Relaxed structures from a DFT study of gaseous TiCl4(PH3); name: tetrachloro(phosphine)titanium

They can include metastable forms and fragments. An ion may have rearranged or come apart. Learned potentials proposed many of the starting structures.

The neutral form of TiCl4(PH3) (4 Cl, 3 H, 1 P and 1 Ti atoms, singlet), relaxed in ωB97X-D3(BJ):
9
pbc="F F F"
Ti -0.208 1.237 0.104
Cl -0.576 3.388 0.287
Cl -1.747 0.74 -1.39
Cl -0.584 0.637 2.19
Cl 1.887 1.29 -0.572
P 0.227 -1.341 -0.113
H -0.829 -2.209 0.21
H 1.253 -1.902 0.665
H 0.577 -1.84 -1.379

The cation of TiCl4(PH3) (4 Cl, 3 H, 1 P and 1 Ti atoms, charge +1, doublet), relaxed in ωB97X-D3(BJ):
9
pbc="F F F"
Ti -0.671 1.679 0.531
Cl 0.387 3.458 0.976
Cl -2.755 2.026 0.364
Cl -0.261 0.125 1.975
Cl 0.103 0.792 -1.403
P 0.578 -1.703 -0.629
H -0.047 -2.735 0.091
H 1.799 -1.438 -0.003
H 0.866 -2.205 -1.903

The anion of TiCl4(PH3) (4 Cl, 3 H, 1 P and 1 Ti atoms, charge -1, doublet), relaxed in ωB97X-D3(BJ):
9
pbc="F F F"
Ti -0.195 1.262 0.099
Cl -0.387 3.56 0.231
Cl -1.926 0.72 -1.35
Cl -0.769 0.614 2.251
Cl 2.017 1.201 -0.616
P 0.224 -1.326 -0.109
H -0.8 -2.245 0.2
H 1.249 -1.922 0.654
H 0.588 -1.863 -1.361

The neutral form of TiCl3(PH3) (3 Cl, 3 H, 1 P and 1 Ti atoms, doublet), relaxed in ωB97X-D3(BJ):
8
pbc="F F F"
Ti -0.991 0.143 1.022
Cl -1.229 -2.066 1.309
Cl -2.445 1.353 -0.132
Cl 0.455 1.014 2.491
P 0.713 -0.06 -0.83
H 0.331 -0.669 -2.035
H 1.322 1.107 -1.317
H 1.846 -0.822 -0.508

The cation of TiCl3(PH3) (3 Cl, 3 H, 1 P and 1 Ti atoms, charge +1, singlet), relaxed in ωB97X-D3(BJ):
8
pbc="F F F"
Ti -1.067 0.021 0.829
Cl -1.405 -2.069 0.961
Cl -2.378 1.166 -0.385
Cl -0.155 0.986 2.484
P 0.911 -0.019 -0.707
H 0.659 -0.611 -1.952
H 1.42 1.247 -1.023
H 2.014 -0.722 -0.207

The anion of TiCl3(PH3) (3 Cl, 3 H, 1 P and 1 Ti atoms, charge -1, triplet), relaxed in ωB97X-D3(BJ):
8
pbc="F F F"
Ti -1.084 0.029 0.872
Cl -1.492 -2.308 0.985
Cl -2.508 1.358 -0.488
Cl 0.014 1.076 2.7
P 0.845 -0.03 -0.676
H 0.72 -0.583 -1.971
H 1.47 1.171 -1.085
H 2.035 -0.711 -0.335
